Relaxed structures from a DFT study of Sc on Ir's site at the 1/2⟨110⟩ 60° dislocation in Ir (Fm-3m)

They can include metastable forms and reference structures, such as a clean host or a free molecule. Learned potentials proposed many of the starting structures, and made any amorphous part.

The defect in the dipole's cell (Ir629Sc), relaxed in PBEsol with the first 420 atoms held:
630
Lattice="41.2196 0 -0.6772 1.2199 26.5685 0.7014 0 0 8.1259" pbc="T T T"
Ir 24.336 1.26 -0.314
Ir 35.643 3.057 -0.193
Ir 30.854 3.17 -0.224
Ir 26.027 3.374 -0.24
Ir 32.51 5.323 -0.163
Ir 27.737 5.492 -0.171
Ir 22.82 5.698 -0.175
Ir 40.429 3.069 -0.131
Ir 37.247 5.254 -0.142
Ir 34.148 7.5 -0.118
Ir 38.822 7.468 -0.115
Ir 29.502 7.641 -0.119
Ir 24.94 7.872 -0.109
Ir 20.484 8.04 -0.073
Ir 26.536 10.019 -0.053
Ir 16.011 7.983 0.024
Ir 21.998 10.23 -0.01
Ir 23.564 12.403 0.025
Ir 17.475 10.246 0.074
Ir 19.005 12.484 0.07
Ir 15.953 14.682 0.139
Ir 20.551 14.695 0.09
Ir 22.118 16.889 0.12
Ir 12.946 10.178 0.213
Ir 14.444 12.432 0.158
Ir 11.351 14.57 0.23
Ir 23.715 19.074 0.159
Ir 11.497 7.925 0.259
Ir 9.859 12.287 0.304
Ir 23.893 25.694 0.313
Ir 8.376 9.992 0.387
Ir 5.27 12.09 0.448
Ir 6.76 14.384 0.36
Ir 2.274 7.549 0.544
Ir 6.922 7.704 0.468
Ir 3.773 9.811 0.503
Ir 2.463 0.949 0.604
Ir 3.997 3.19 0.607
Ir 0.762 5.301 0.563
Ir 5.506 5.436 0.586
Ir 7.292 1.122 0.678
Ir 8.803 3.365 0.669
Ir 10.305 5.602 0.677
Ir 12.145 1.304 0.775
Ir 17.028 1.386 0.948
Ir 13.699 3.519 0.879
Ir 21.9 1.357 1.022
Ir 18.641 3.585 1.041
Ir 26.766 1.15 1.052
Ir 33.252 3.097 1.143
Ir 28.447 3.265 1.122
Ir 23.597 3.489 1.104
Ir 15.245 5.711 1.092
Ir 38.034 3.048 1.187
Ir 34.88 5.274 1.2
Ir 39.614 5.263 1.228
Ir 30.131 5.398 1.186
Ir 25.317 5.599 1.183
Ir 20.22 5.746 1.175
Ir 36.484 7.469 1.239
Ir 41.159 7.496 1.235
Ir 31.819 7.558 1.235
Ir 27.206 7.746 1.238
Ir 18.258 8.008 1.315
Ir 22.705 7.995 1.259
Ir 24.265 10.141 1.319
Ir 19.733 10.259 1.379
Ir 25.842 12.299 1.363
Ir 21.284 12.469 1.398
Ir 22.851 14.649 1.43
Ir 5.482 23.209 1.39
Ir 6.988 25.452 1.382
Ir 13.752 7.978 1.495
Ir 15.216 10.219 1.49
Ir 16.726 12.467 1.462
Ir 13.652 14.636 1.533
Ir 18.251 14.704 1.465
Ir 15.171 16.891 1.512
Ir 19.802 16.921 1.481
Ir 12.038 19.034 1.535
Ir 16.707 19.131 1.51
Ir 21.382 19.122 1.511
Ir 8.789 21.141 1.481
Ir 13.537 21.285 1.504
Ir 18.272 21.353 1.531
Ir 10.291 23.387 1.456
Ir 15.081 23.522 1.514
Ir 11.82 25.629 1.454
Ir 12.154 12.372 1.579
Ir 9.054 14.484 1.645
Ir 10.546 16.768 1.584
Ir 7.398 18.868 1.626
Ir 23.007 21.306 1.554
Ir 24.653 23.467 1.613
Ir 19.867 23.557 1.579
Ir 16.652 25.742 1.564
Ir 21.483 25.749 1.647
Ir 9.222 7.81 1.74
Ir 10.664 10.097 1.656
Ir 7.565 12.187 1.735
Ir 5.95 16.577 1.71
Ir 26.309 25.604 1.682
Ir 6.079 9.893 1.807
Ir 4.466 14.286 1.794
Ir 0.049 0.886 1.904
Ir 1.602 3.119 1.934
Ir 3.131 5.362 1.928
Ir 4.603 7.618 1.871
Ir 1.461 9.747 1.895
Ir 2.972 12.011 1.86
Ir 4.875 1.031 1.997
Ir 6.399 3.274 1.99
Ir 7.892 5.521 1.958
Ir 9.719 1.218 2.072
Ir 11.224 3.461 2.081
Ir 14.583 1.353 2.225
Ir 19.468 1.397 2.347
Ir 16.165 3.555 2.34
Ir 12.782 5.647 2.277
Ir 24.336 1.26 2.395
Ir 21.138 3.581 2.435
Ir 35.643 3.057 2.515
Ir 30.854 3.17 2.485
Ir 26.027 3.374 2.469
Ir 32.51 5.323 2.546
Ir 27.737 5.492 2.538
Ir 17.706 5.741 2.507
Ir 22.82 5.698 2.534
Ir 40.429 3.069 2.577
Ir 37.247 5.254 2.567
Ir 34.148 7.5 2.59
Ir 38.822 7.468 2.594
Ir 29.502 7.641 2.589
Ir 24.94 7.872 2.6
Ir 20.484 8.04 2.636
Ir 16.011 7.983 2.732
Ir 26.536 10.019 2.656
Ir 21.998 10.23 2.698
Ir 23.564 12.403 2.733
Ir 4.559 25.355 2.693
Ir 17.475 10.246 2.783
Ir 19.005 12.484 2.778
Ir 15.953 14.682 2.848
Ir 20.551 14.695 2.799
Ir 17.486 16.921 2.847
Ir 22.118 16.889 2.828
Ir 6.395 21.055 2.807
Ir 11.166 21.22 2.848
Ir 7.888 23.301 2.78
Ir 12.688 23.464 2.837
Ir 9.407 25.544 2.772
Ir 12.946 10.178 2.922
Ir 14.444 12.432 2.867
Ir 11.351 14.57 2.938
Ir 12.857 16.839 2.896
Ir 9.711 18.96 2.923
Ir 14.371 19.093 2.871
Ir 19.045 19.142 2.863
Ir 23.715 19.074 2.867
Ir 15.905 21.333 2.87
Ir 20.639 21.343 2.898
Ir 17.475 23.554 2.904
Ir 14.233 25.7 2.857
Ir 11.497 7.925 2.968
Ir 9.859 12.287 3.013
Ir 8.244 16.68 2.993
Ir 22.258 23.529 2.953
Ir 23.893 25.694 3.022
Ir 19.07 25.762 2.969
Ir 8.376 9.992 3.096
Ir 6.76 14.384 3.069
Ir 5.106 18.754 3.079
Ir 6.922 7.704 3.177
Ir 3.773 9.811 3.212
Ir 5.27 12.09 3.156
Ir 2.463 0.949 3.312
Ir 3.997 3.19 3.316
Ir 0.762 5.301 3.272
Ir 5.506 5.436 3.295
Ir 2.274 7.549 3.253
Ir 7.292 1.122 3.386
Ir 8.803 3.365 3.377
Ir 10.305 5.602 3.386
Ir 12.145 1.304 3.484
Ir 13.699 3.519 3.587
Ir 17.028 1.386 3.657
Ir 21.9 1.357 3.731
Ir 18.641 3.585 3.749
Ir 26.766 1.15 3.761
Ir 28.447 3.265 3.831
Ir 23.597 3.489 3.813
Ir 15.245 5.711 3.801
Ir 38.034 3.048 3.895
Ir 33.252 3.097 3.852
Ir 34.88 5.274 3.908
Ir 39.614 5.263 3.937
Ir 30.131 5.398 3.894
Ir 25.317 5.599 3.892
Ir 20.22 5.746 3.883
Ir 36.484 7.469 3.947
Ir 41.159 7.496 3.944
Ir 31.819 7.558 3.943
Ir 27.206 7.746 3.947
Ir 18.258 8.008 4.023
Ir 22.705 7.995 3.968
Ir 24.265 10.141 4.028
Ir 19.733 10.259 4.088
Ir 25.842 12.299 4.071
Ir 21.284 12.469 4.106
Ir 22.851 14.649 4.139
Ir 5.482 23.209 4.098
Ir 6.988 25.452 4.091
Ir 13.752 7.978 4.203
Ir 15.216 10.219 4.199
Ir 16.726 12.467 4.17
Ir 13.652 14.636 4.241
Ir 18.251 14.704 4.174
Ir 15.171 16.891 4.221
Ir 19.802 16.921 4.19
Ir 12.038 19.034 4.244
Ir 16.707 19.132 4.218
Ir 21.382 19.122 4.219
Ir 8.789 21.141 4.19
Ir 13.537 21.285 4.213
Ir 18.272 21.353 4.239
Ir 10.291 23.387 4.164
Ir 15.081 23.522 4.222
Ir 11.82 25.629 4.163
Ir 12.154 12.372 4.288
Ir 10.546 16.768 4.292
Ir 7.398 18.868 4.335
Ir 23.007 21.306 4.263
Ir 24.653 23.467 4.322
Ir 19.867 23.557 4.287
Ir 16.652 25.742 4.273
Ir 9.222 7.81 4.449
Ir 10.664 10.097 4.365
Ir 7.565 12.187 4.444
Ir 9.054 14.484 4.353
Ir 5.95 16.577 4.419
Ir 26.309 25.604 4.39
Ir 21.483 25.749 4.355
Ir 6.079 9.893 4.516
Ir 4.466 14.286 4.503
Ir 0.049 0.886 4.613
Ir 1.602 3.119 4.642
Ir 3.131 5.362 4.637
Ir 4.603 7.618 4.579
Ir 1.461 9.747 4.604
Ir 2.972 12.011 4.569
Ir 4.875 1.031 4.705
Ir 6.399 3.274 4.699
Ir 7.892 5.521 4.667
Ir 9.719 1.218 4.78
Ir 11.224 3.461 4.79
Ir 14.583 1.353 4.933
Ir 16.165 3.555 5.048
Ir 12.782 5.647 4.985
Ir 24.336 1.26 5.103
Ir 19.468 1.397 5.056
Ir 21.138 3.581 5.144
Ir 35.643 3.057 5.224
Ir 30.854 3.17 5.194
Ir 26.027 3.374 5.178
Ir 27.737 5.492 5.246
Ir 17.706 5.741 5.216
Ir 22.82 5.698 5.243
Ir 40.429 3.069 5.286
Ir 32.51 5.323 5.254
Ir 37.247 5.254 5.275
Ir 34.148 7.5 5.299
Ir 38.822 7.468 5.302
Ir 29.502 7.641 5.298
Ir 24.94 7.872 5.308
Ir 20.484 8.04 5.344
Ir 16.011 7.983 5.441
Ir 26.536 10.019 5.365
Ir 21.998 10.23 5.407
Ir 23.564 12.403 5.442
Ir 4.559 25.355 5.402
Ir 17.475 10.246 5.492
Ir 19.005 12.484 5.487
Ir 20.551 14.695 5.508
Ir 22.118 16.889 5.537
Ir 6.395 21.055 5.516
Ir 7.888 23.301 5.489
Ir 12.688 23.464 5.546
Ir 9.407 25.544 5.481
Ir 12.946 10.178 5.63
Ir 14.444 12.432 5.576
Ir 11.351 14.57 5.647
Ir 15.953 14.682 5.556
Ir 12.857 16.839 5.605
Ir 17.486 16.921 5.556
Ir 9.711 18.96 5.631
Ir 14.371 19.093 5.58
Ir 19.045 19.142 5.572
Ir 23.715 19.074 5.576
Ir 11.166 21.22 5.557
Ir 15.905 21.333 5.579
Ir 20.639 21.343 5.607
Ir 17.475 23.554 5.613
Ir 14.233 25.7 5.565
Ir 11.497 7.925 5.676
Ir 9.859 12.287 5.722
Ir 8.244 16.68 5.702
Ir 22.258 23.529 5.662
Ir 23.893 25.694 5.73
Ir 19.07 25.762 5.678
Ir 8.376 9.992 5.804
Ir 6.76 14.384 5.778
Ir 5.106 18.754 5.788
Ir 6.922 7.704 5.885
Ir 3.773 9.811 5.921
Ir 5.27 12.09 5.865
Ir 2.463 0.949 6.021
Ir 3.997 3.19 6.024
Ir 0.762 5.301 5.981
Ir 5.506 5.436 6.003
Ir 2.274 7.549 5.961
Ir 7.292 1.122 6.095
Ir 8.803 3.365 6.086
Ir 10.305 5.602 6.094
Ir 12.145 1.304 6.192
Ir 13.699 3.519 6.296
Ir 17.028 1.386 6.366
Ir 21.9 1.357 6.439
Ir 26.766 1.15 6.47
Ir 28.447 3.265 6.539
Ir 23.597 3.489 6.521
Ir 18.641 3.585 6.458
Ir 15.245 5.711 6.509
Ir 38.034 3.048 6.604
Ir 33.252 3.097 6.561
Ir 34.88 5.274 6.617
Ir 39.614 5.263 6.645
Ir 30.131 5.398 6.603
Ir 25.317 5.599 6.6
Ir 20.22 5.746 6.592
Ir 36.484 7.469 6.656
Ir 41.159 7.496 6.652
Ir 31.819 7.558 6.652
Ir 27.206 7.746 6.655
Ir 18.258 8.008 6.732
Ir 22.705 7.995 6.677
Ir 24.265 10.141 6.737
Ir 19.733 10.259 6.796
Ir 25.842 12.299 6.78
Ir 21.284 12.469 6.815
Ir 22.851 14.649 6.848
Ir 5.482 23.209 6.807
Ir 6.988 25.452 6.799
Ir 13.752 7.978 6.912
Ir 15.216 10.219 6.908
Ir 16.726 12.467 6.879
Ir 18.251 14.704 6.882
Ir 15.171 16.891 6.929
Ir 19.802 16.921 6.899
Ir 16.707 19.132 6.927
Ir 21.382 19.122 6.928
Ir 8.789 21.141 6.899
Ir 13.537 21.285 6.922
Ir 18.272 21.353 6.948
Ir 10.291 23.387 6.873
Ir 15.081 23.522 6.931
Ir 11.82 25.629 6.871
Ir 12.154 12.372 6.997
Ir 13.652 14.636 6.95
Ir 10.546 16.768 7.001
Ir 7.398 18.868 7.043
Ir 12.038 19.034 6.952
Ir 23.007 21.306 6.971
Ir 24.653 23.467 7.03
Ir 19.867 23.557 6.996
Ir 16.652 25.742 6.982
Ir 10.664 10.097 7.074
Ir 9.054 14.484 7.062
Ir 5.95 16.577 7.128
Ir 26.309 25.604 7.099
Ir 21.483 25.749 7.064
Ir 9.222 7.81 7.158
Ir 6.079 9.893 7.224
Ir 7.565 12.187 7.153
Ir 4.466 14.286 7.211
Ir 0.049 0.886 7.322
Ir 3.131 5.362 7.346
Ir 4.603 7.618 7.288
Ir 1.461 9.747 7.313
Ir 2.972 12.011 7.277
Ir 4.875 1.031 7.414
Ir 1.602 3.119 7.351
Ir 6.399 3.274 7.407
Ir 7.892 5.521 7.376
Ir 9.719 1.218 7.489
Ir 11.224 3.461 7.498
Ir 14.583 1.353 7.642
Ir 12.782 5.647 7.694
Ir 19.468 1.397 7.765
Ir 16.165 3.555 7.757
Ir 21.138 3.581 7.852
Ir 17.706 5.741 7.925
Ir 4.559 25.355 8.11
Ir 6.395 21.055 8.225
Ir 7.888 23.301 8.198
Ir 9.407 25.544 8.19
Ir 12.857 16.839 8.313
Ir 17.486 16.921 8.265
Ir 9.711 18.96 8.34
Ir 14.371 19.093 8.289
Ir 19.045 19.142 8.28
Ir 11.166 21.22 8.266
Ir 15.905 21.333 8.287
Ir 20.639 21.343 8.316
Ir 12.688 23.464 8.254
Ir 17.475 23.554 8.321
Ir 14.233 25.7 8.274
Ir 8.244 16.68 8.411
Ir 22.258 23.529 8.371
Ir 19.07 25.762 8.387
Ir 5.106 18.754 8.497
Ir 34.022 0.876 -0.261
Ir 29.192 1.038 -0.292
Ir 38.856 0.861 -0.19
Ir 35.734 9.694 -0.085
Ir 40.365 9.703 -0.111
Ir 31.113 9.807 -0.073
Ir 37.291 11.902 -0.063
Ir 38.818 14.14 -0.053
Ir 40.333 16.383 -0.072
Ir 41.804 18.628 -0.053
Ir 32.693 11.977 -0.035
Ir 28.116 12.177 -0.008
Ir 34.264 14.162 0.001
Ir 29.701 14.342 0.034
Ir 35.812 16.37 0.032
Ir 25.143 14.569 0.064
Ir 31.276 16.494 0.081
Ir 26.722 16.737 0.107
Ir 32.838 18.61 0.114
Ir 37.306 18.581 0.084
Ir 28.329 18.898 0.161
Ir 35.305 20.947 0.164
Ir 30.193 21.039 0.212
Ir 25.384 21.24 0.206
Ir 40.245 20.882 0.263
Ir 31.912 23.141 0.295
Ir 27.059 23.377 0.269
Ir 28.735 25.494 0.339
Ir 3.662 16.477 0.446
Ir 36.888 23.054 0.353
Ir 38.482 25.23 0.429
Ir 33.6 25.283 0.37
Ir 2.171 14.211 0.516
Ir 41.783 23.074 0.465
Ir 0.67 11.953 0.553
Ir 31.609 0.942 1.074
Ir 36.437 0.852 1.121
Ir 33.421 9.736 1.276
Ir 38.051 9.681 1.259
Ir 28.819 9.905 1.289
Ir 34.991 11.932 1.308
Ir 39.589 11.917 1.265
Ir 30.401 12.073 1.334
Ir 36.542 14.133 1.332
Ir 41.1 14.162 1.254
Ir 38.064 16.373 1.341
Ir 3.973 20.984 1.344
Ir 2.135 25.278 1.272
Ir 31.973 14.21 1.374
Ir 27.427 14.464 1.405
Ir 33.544 16.38 1.412
Ir 29.009 16.625 1.45
Ir 39.538 18.635 1.401
Ir 24.425 16.828 1.469
Sc 35.047 18.71 1.481
Ir 30.616 18.776 1.504
Ir 26.032 19 1.513
Ir 32.733 20.904 1.563
Ir 37.746 20.856 1.583
Ir 27.775 21.15 1.565
Ir 29.477 23.266 1.632
Ir 34.374 23.046 1.656
Ir 39.327 23.042 1.738
Ir 36.038 25.229 1.747
Ir 31.164 25.379 1.704
Ir 40.916 25.244 1.847
Ir 1.382 16.41 1.886
Ir 2.836 18.654 1.854
Ir 34.022 0.877 2.448
Ir 29.192 1.038 2.416
Ir 1.477 20.936 2.424
Ir 38.856 0.861 2.52
Ir 35.734 9.695 2.622
Ir 40.366 9.703 2.598
Ir 31.113 9.806 2.636
Ir 37.291 11.901 2.641
Ir 40.333 16.382 2.634
Ir 41.805 18.624 2.647
Ir 32.692 11.975 2.678
Ir 28.116 12.176 2.7
Ir 38.818 14.138 2.656
Ir 34.263 14.162 2.711
Ir 29.702 14.342 2.745
Ir 35.807 16.367 2.732
Ir 3.047 23.114 2.666
Ir 25.143 14.569 2.772
Ir 31.278 16.496 2.787
Ir 26.723 16.737 2.816
Ir 37.302 18.576 2.802
Ir 32.828 18.619 2.876
Ir 28.329 18.897 2.862
Ir 30.195 21.039 2.918
Ir 25.384 21.24 2.915
Ir 35.306 20.946 2.994
Ir 40.249 20.883 2.981
Ir 31.913 23.145 2.991
Ir 27.059 23.377 2.978
Ir 28.735 25.494 3.047
Ir 36.889 23.049 3.054
Ir 38.484 25.232 3.138
Ir 33.601 25.284 3.07
Ir 2.171 14.211 3.225
Ir 3.663 16.477 3.154
Ir 41.785 23.074 3.176
Ir 0.67 11.953 3.261
Ir 31.608 0.945 3.783
Ir 36.436 0.851 3.83
Ir 33.421 9.734 3.984
Ir 38.05 9.685 3.969
Ir 28.818 9.904 3.998
Ir 34.99 11.919 4.016
Ir 39.59 11.914 3.972
Ir 30.399 12.069 4.043
Ir 36.545 14.115 4.046
Ir 41.101 14.162 3.961
Ir 2.135 25.278 3.981
Ir 31.983 14.233 4.081
Ir 27.427 14.462 4.113
Ir 33.556 16.41 4.113
Ir 38.072 16.36 4.053
Ir 39.557 18.62 4.106
Ir 3.975 20.984 4.053
Ir 29.005 16.622 4.158
Ir 24.425 16.827 4.177
Ir 35.066 18.582 4.195
Ir 30.584 18.776 4.224
Ir 26.034 19 4.223
Ir 32.68 20.936 4.27
Ir 37.783 20.864 4.289
Ir 27.777 21.15 4.272
Ir 29.479 23.269 4.34
Ir 39.322 23.048 4.449
Ir 34.338 23.077 4.377
Ir 31.166 25.38 4.411
Ir 36.035 25.227 4.455
Ir 1.383 16.41 4.594
Ir 2.837 18.653 4.563
Ir 40.914 25.243 4.556
Ir 29.192 1.036 5.125
Ir 1.489 20.936 5.133
Ir 34.02 0.879 5.157
Ir 38.851 0.857 5.228
Ir 35.734 9.69 5.332
Ir 40.366 9.704 5.306
Ir 31.114 9.806 5.344
Ir 40.337 16.374 5.342
Ir 37.289 11.912 5.351
Ir 32.692 11.981 5.384
Ir 28.116 12.179 5.41
Ir 38.825 14.132 5.363
Ir 34.262 14.156 5.42
Ir 35.815 16.353 5.447
Ir 41.791 18.631 5.366
Ir 3.05 23.117 5.374
Ir 29.706 14.345 5.453
Ir 25.143 14.569 5.481
Ir 31.281 16.503 5.497
Ir 26.721 16.739 5.525
Ir 37.296 18.595 5.511
Ir 32.843 18.648 5.555
Ir 28.339 18.899 5.576
Ir 35.207 20.877 5.638
Ir 30.194 21.045 5.628
Ir 25.387 21.241 5.623
Ir 40.243 20.89 5.684
Ir 31.901 23.151 5.705
Ir 27.061 23.379 5.687
Ir 36.836 23.028 5.761
Ir 38.468 25.22 5.846
Ir 33.597 25.285 5.781
Ir 28.734 25.495 5.756
Ir 2.171 14.211 5.933
Ir 3.662 16.476 5.863
Ir 41.791 23.074 5.885
Ir 0.67 11.954 5.97
Ir 31.608 0.945 6.493
Ir 36.435 0.851 6.538
Ir 33.421 9.735 6.693
Ir 38.049 9.686 6.675
Ir 28.818 9.904 6.706
Ir 34.99 11.92 6.726
Ir 39.59 11.914 6.683
Ir 30.399 12.068 6.75
Ir 36.545 14.113 6.742
Ir 41.101 14.161 6.674
Ir 2.136 25.279 6.689
Ir 31.982 14.234 6.793
Ir 27.426 14.461 6.822
Ir 33.553 16.412 6.839
Ir 38.074 16.361 6.752
Ir 39.558 18.62 6.799
Ir 3.97 20.985 6.76
Ir 29.004 16.621 6.867
Ir 24.425 16.827 6.886
Ir 35.068 18.57 6.879
Ir 30.587 18.775 6.92
Ir 26.033 18.999 6.93
Ir 32.668 20.932 6.988
Ir 37.78 20.867 7.008
Ir 27.777 21.15 6.983
Ir 29.479 23.269 7.049
Ir 34.328 23.082 7.073
Ir 31.167 25.379 7.124
Ir 39.331 23.048 7.155
Ir 36.032 25.225 7.163
Ir 1.383 16.411 7.304
Ir 2.838 18.652 7.266
Ir 40.916 25.245 7.263
Ir 1.49 20.937 7.846
Ir 3.051 23.116 8.084
